Relaxed crystal structures

Sr2LaN2 (R-3m), relaxed in vdW-DF-cx:
{"group": "R-3m", "cell": {"a": 3.758, "c": 29.749}, "sites": [["Sr", "6c", 0, 0, 0.2363], ["La", "3a", 0, 0, 0], ["N", "6c", 0, 0, 0.3836]]}

Mo3N2 (R-3m), relaxed in vdW-DF-cx:
{"group": "R-3m", "cell": {"a": 2.841, "c": 23.784}, "sites": [["Mo", "3a", 0, 0, 0], ["Mo", "6c", 0, 0, 0.1179], ["N", "6c", 0, 0, 0.2725]]}

W3N2 (R-3m), relaxed in vdW-DF-cx:
{"group": "R-3m", "cell": {"a": 2.837, "c": 24.134}, "sites": [["W", "3a", 0, 0, 0], ["W", "6c", 0, 0, 0.1187], ["N", "6c", 0, 0, 0.2723]]}

MoRe2N2 (R-3m), relaxed in vdW-DF-cx:
{"group": "R-3m", "cell": {"a": 2.828, "c": 23.26}, "sites": [["Mo", "3a", 0, 0, 0], ["Re", "6c", 0, 0, 0.1219], ["N", "6c", 0, 0, 0.2713]]}

TiMo2N2 (R-3m), relaxed in vdW-DF-cx:
{"group": "R-3m", "cell": {"a": 2.847, "c": 23.41}, "sites": [["Ti", "3a", 0, 0, 0], ["Mo", "6c", 0, 0, 0.1167], ["N", "6c", 0, 0, 0.2745]]}

NbTc2N2 (R-3m), relaxed in vdW-DF-cx:
{"group": "R-3m", "cell": {"a": 2.851, "c": 23.18}, "sites": [["Nb", "3a", 0, 0, 0], ["Tc", "6c", 0, 0, 0.1223], ["N", "6c", 0, 0, 0.2696]]}

Mo2Re2N (R-3m), relaxed in vdW-DF-cx:
{"group": "R-3m", "cell": {"a": 2.817, "c": 28.271}, "sites": [["N", "3a", 0, 0, 0], ["Mo", "6c", 0, 0, 0.2848], ["Re", "6c", 0, 0, 0.129]]}

Mo2Re2N (R-3m), relaxed in r2SCAN+rVV10:
{"group": "R-3m", "cell": {"a": 2.815, "c": 28.395}, "sites": [["N", "3a", 0, 0, 0], ["Mo", "6c", 0, 0, 0.2847], ["Re", "6c", 0, 0, 0.1293]]}

Mo2Os2N (R-3m), relaxed in vdW-DF-cx:
{"group": "R-3m", "cell": {"a": 2.811, "c": 27.654}, "sites": [["N", "3a", 0, 0, 0], ["Mo", "6c", 0, 0, 0.2833], ["Os", "6c", 0, 0, 0.1271]]}

W2Os2N (R-3m), relaxed in vdW-DF-cx:
{"group": "R-3m", "cell": {"a": 2.818, "c": 27.832}, "sites": [["N", "3a", 0, 0, 0], ["W", "6c", 0, 0, 0.2825], ["Os", "6c", 0, 0, 0.1271]]}

Mo2Os2N (P63/mmc), relaxed in vdW-DF-cx:
{"group": "P6_3/mmc", "cell": {"a": 2.809, "c": 18.509}, "sites": [["N", "2d", "1/3", "2/3", 0.75], ["Mo", "4f", "1/3", "2/3", 0.1742], ["Os", "4f", "1/3", "2/3", 0.5593]]}

Mo2Os2N (P-6m2), relaxed in vdW-DF-cx:
{"group": "P-6m2", "cell": {"a": 2.802, "c": 18.595}, "sites": [["Os", "1c", "1/3", "2/3", 0], ["Mo", "2g", 0, 0, 0.1174], ["N", "2h", "1/3", "2/3", 0.1922], ["Mo", "2g", 0, 0, 0.2685], ["Os", "2h", "1/3", "2/3", 0.384], ["Os", "1b", 0, 0, 0.5]]}

Mo3N2 (Fddd), relaxed in vdW-DF-cx:
{"group": "Fddd", "origin": 2, "cell": {"a": 8.394, "b": 5.97, "c": 17.615}, "sites": [["N", "16g", 0.125, 0.125, 0.043], ["N", "16g", 0.125, 0.125, 0.3711], ["Mo", "16f", 0.125, 0.4029, 0.125], ["Mo", "32h", 0.1393, 0.3581, 0.4627]]}

Mo3N2 (P63/mmc), relaxed in vdW-DF-cx:
{"group": "P6_3/mmc", "cell": {"a": 2.861, "c": 15.621}, "sites": [["Mo", "2c", "1/3", "2/3", 0.25], ["Mo", "4f", "1/3", "2/3", 0.0705], ["N", "4f", "1/3", "2/3", 0.6613]]}
